Relaxed point defects in Cu2In2SeS3 (C2)

Each is one defect in a periodic cell, named by the atoms that it adds and removes. Nearby atoms may have rearranged, and its site needn't be the most stable one. Unless it was free, the lattice is the bulk crystal's, which may come from another functional.

One interstitial C atom (CCu12In12S18Se6, charge +2), loosely relaxed in r2SCAN:
49
Lattice="-3.8115 8.3863 -5.008 3.8115 8.3863 5.008 4.9406 0 -10.0207" pbc="T T T"
Cu 1.807 8.309 -12.981
S 2.389 6.813 -11.354
Se 4.847 9.919 -10.056
Se 4.894 15.563 -10.04
In 3.484 2.313 -9.549
In 2.967 13.934 -9.476
In 2.941 8.282 -9.415
S 1.066 9.723 -8.632
S 1.638 3.954 -8.092
Cu 5.54 11.217 -8.107
Cu 5.577 5.6 -8.041
Cu -0.72 8.407 -8.02
S 3.635 12.388 -7.656
S 3.7 6.801 -7.541
S 3.695 1.089 -7.447
Cu 1.788 11.209 -7.059
Cu 1.883 5.746 -6.708
S 6.267 4.128 -6.451
S 6.191 9.742 -6.482
S -0.033 6.956 -6.391
S 0.035 12.549 -6.382
In 4.105 13.928 -5.798
In 4.309 8.316 -5.652
In 4.386 2.707 -5.641
Se 2.397 9.957 -5.054
Se 2.349 15.625 -5.023
Se 2.478 4.311 -4.873
In 0.498 2.684 -4.376
In 0.501 13.946 -4.373
In 0.516 8.286 -4.338
C 4.205 12.516 -4.071
S 4.871 6.957 -3.659
S -1.413 9.706 -3.652
Cu 3.089 11.265 -3.105
Cu 3.11 5.653 -2.924
S 1.184 1.189 -2.508
S 1.156 6.754 -2.495
S 1.176 12.41 -2.506
Cu -0.702 11.171 -2.061
Cu -0.742 5.559 -2.008
Cu 5.508 8.433 -2.046
S 3.706 9.754 -1.418
In 1.961 2.715 -0.694
In 1.809 8.293 -0.643
In 1.854 13.918 -0.622
Se 0.011 4.329 -0.029
S 2.393 6.953 1.372
S 2.405 12.514 1.352
Cu 3.077 8.431 2.992

One interstitial C atom (CCu12In12S18Se6), loosely relaxed in r2SCAN:
49
Lattice="-3.8115 8.3863 -5.008 3.8115 8.3863 5.008 4.9406 0 -10.0207" pbc="T T T"
Cu 1.746 8.715 -13.481
S 2.499 6.803 -12.519
S 2.5 12.497 -11.288
C 2.432 6.572 -10.875
Se 4.909 9.859 -9.98
Se 4.932 4.317 -9.898
In 3.047 8.102 -9.415
In 3.012 2.642 -9.293
In 3.072 13.881 -9.268
S 1.181 9.625 -8.576
Cu 5.592 11.167 -8.015
Cu 5.612 5.589 -7.87
Cu -0.641 8.351 -7.933
S 3.743 1.136 -7.437
S 3.701 6.736 -7.406
S 3.734 12.358 -7.419
Cu 1.846 11.134 -6.975
Cu 1.809 5.537 -6.895
S 6.266 9.736 -6.352
S 0.091 12.539 -6.371
S 0.014 6.879 -6.294
In 4.368 8.275 -5.595
In 4.43 2.646 -5.538
In 4.478 13.731 -5.426
Se 2.51 4.272 -4.92
Se 2.457 9.885 -4.941
Se 2.558 15.444 -4.924
In 0.606 2.619 -4.389
In 0.542 8.267 -4.295
In 0.614 13.86 -4.303
S -1.269 9.901 -3.684
S 4.934 6.899 -3.586
S 4.918 12.359 -3.406
Cu 3.121 5.609 -2.947
Cu 3.084 11.054 -2.898
S 1.259 1.158 -2.479
S 1.185 6.712 -2.443
S 1.262 12.343 -2.422
Cu 5.69 8.268 -1.931
Cu -0.644 11.218 -1.918
Cu -0.817 5.524 -1.744
S 3.851 9.582 -1.331
In 1.942 2.783 -0.724
In 1.873 8.245 -0.603
In 1.895 13.856 -0.545
Se -0.09 15.529 -0.206
S 2.444 6.863 1.382
S 2.519 12.41 1.41
Cu 3.077 8.462 2.879

One interstitial C atom (CCu12In12S18Se6, charge -2), loosely relaxed in r2SCAN:
49
Lattice="-3.8115 8.3863 -5.008 3.8115 8.3863 5.008 4.9406 0 -10.0207" pbc="T T T"
Cu 1.808 8.442 -12.996
S 2.543 6.882 -11.494
S 2.551 12.526 -11.335
Se 4.964 4.22 -9.986
Se 4.786 9.834 -9.923
Se 4.884 15.533 -9.945
In 3.077 2.54 -9.461
In 2.758 8.177 -9.312
In 3.052 13.871 -9.277
S 1.063 10.069 -8.703
C 0.996 6.937 -8.593
Cu -0.614 8.462 -8.517
Cu 5.783 5.504 -8.037
Cu 5.477 11.134 -7.973
S 3.685 1.19 -7.468
S 3.934 6.687 -7.526
Cu 2.024 5.429 -7.352
S 3.711 12.438 -7.346
S 0.265 6.929 -7.043
Cu 1.828 11.239 -6.875
S 6.252 9.605 -6.431
S -0.02 12.536 -6.332
In 4.306 2.888 -5.743
In 4.259 8.263 -5.65
In -1.635 5.766 -5.405
In 4.406 14.035 -5.424
Se 2.205 15.539 -5.281
Se 2.318 4.431 -5.081
Se 2.251 9.739 -4.979
In 0.503 2.675 -4.365
In 0.212 7.898 -4.402
In 0.58 13.831 -4.263
S 4.877 6.899 -3.666
S 4.923 12.183 -3.701
S -1.352 9.788 -3.536
Cu 2.962 11.095 -3.065
Cu 3.117 5.57 -3.004
S 1.325 1.133 -2.545
S 1.259 6.718 -2.373
S 1.288 12.469 -2.32
Cu 5.478 8.528 -2.185
Cu -0.632 5.481 -1.975
Cu -0.559 11.193 -1.905
S 3.694 9.725 -1.367
In 1.96 2.625 -0.611
In 1.802 8.274 -0.56
S 2.515 6.926 1.415
S 2.398 12.38 1.479
Cu 3.224 8.368 3.05

One interstitial C atom (CCu12In12S18Se6, charge -1, atomic moments summing to 0.7 μB), loosely relaxed in r2SCAN:
49
Lattice="-3.8115 8.3863 -5.008 3.8115 8.3863 5.008 4.9406 0 -10.0207" pbc="T T T"
Cu 1.676 8.73 -13.496
S 2.511 6.843 -12.597
S 2.499 12.502 -11.273
C 2.538 6.515 -10.924
Se 4.897 9.857 -9.989
Se 4.972 4.273 -9.89
In 3.034 8.055 -9.478
In 3.023 2.663 -9.301
In 3.091 13.905 -9.264
S 1.194 9.625 -8.569
Cu -0.621 8.327 -7.955
Cu 5.585 11.164 -8.021
Cu 5.602 5.568 -7.875
S 3.708 1.172 -7.429
S 3.698 6.733 -7.414
S 3.736 12.367 -7.421
Cu 1.859 11.126 -6.96
Cu 1.805 5.536 -6.888
S 0 6.87 -6.288
S 6.241 9.735 -6.344
S 0.103 12.527 -6.343
In 4.337 8.272 -5.594
In 4.433 2.645 -5.524
In 4.554 13.783 -5.46
Se 2.508 4.266 -4.908
Se 2.417 9.87 -4.912
Se 2.552 15.427 -4.943
In 0.597 2.606 -4.39
In 0.474 8.234 -4.254
In 0.617 13.863 -4.274
S -1.305 9.899 -3.661
S 4.934 6.903 -3.587
S 4.911 12.374 -3.426
Cu 3.151 5.59 -2.93
Cu 3.081 11.072 -2.888
S 1.279 1.149 -2.489
S 1.217 6.687 -2.432
S 1.28 12.38 -2.374
Cu 5.682 8.274 -1.932
Cu -0.634 11.237 -1.925
Cu -0.753 5.515 -1.743
S 3.846 9.578 -1.334
In 1.953 2.76 -0.709
In 1.864 8.247 -0.614
In 1.865 13.901 -0.431
Se -0.142 15.574 -0.265
S 2.428 6.868 1.37
S 2.535 12.369 1.442
Cu 3.059 8.51 2.821

One interstitial C atom (CCu12In12S18Se6, charge +1, atomic moments summing to 0.7 μB), loosely relaxed in r2SCAN:
49
Lattice="-3.8115 8.3863 -5.008 3.8115 8.3863 5.008 4.9406 0 -10.0207" pbc="T T T"
Cu 1.892 8.542 -12.84
S 2.546 6.881 -11.369
S 2.59 12.53 -11.375
Se 4.879 9.905 -10.052
In 2.846 2.902 -9.865
Se 4.984 15.602 -9.905
In 3.108 13.907 -9.375
In 3.045 8.237 -9.316
S 1.169 9.661 -8.498
Cu 5.609 11.183 -8.095
Cu 5.619 5.547 -7.969
Cu -0.654 8.358 -7.966
S 2.747 1.501 -7.666
S 3.71 6.688 -7.502
S 3.735 12.369 -7.521
C 4.32 1.228 -7.285
Cu 1.806 5.506 -7.017
Cu 1.872 11.182 -6.938
S 6.277 9.603 -6.571
S 0.051 6.871 -6.379
S 0.029 12.473 -6.385
In 4.364 8.245 -5.676
In 4.295 13.991 -5.723
In 4.606 2.63 -5.533
Se 2.544 4.205 -5.064
Se 2.526 9.907 -4.963
Se 2.412 15.585 -5.017
In 0.596 2.657 -4.381
In 0.646 8.23 -4.378
In 0.56 13.858 -4.381
S 4.878 6.804 -3.706
S 4.86 12.6 -3.732
S -1.23 9.718 -3.635
Cu 3.098 5.465 -3.055
Cu 3.157 11.222 -3.005
S 1.243 1.141 -2.505
S 1.254 6.705 -2.51
S 1.281 12.423 -2.486
Cu -0.625 5.515 -1.967
Cu 5.211 8.182 -1.974
Cu -0.586 11.213 -2.038
S 3.638 9.715 -1.348
In 1.93 2.64 -0.651
In 1.791 8.212 -0.6
In 1.907 13.918 -0.59
Se 0.039 4.275 0.048
S 2.455 6.874 1.396
S 2.493 12.493 1.378
Cu 3.196 8.302 3.02
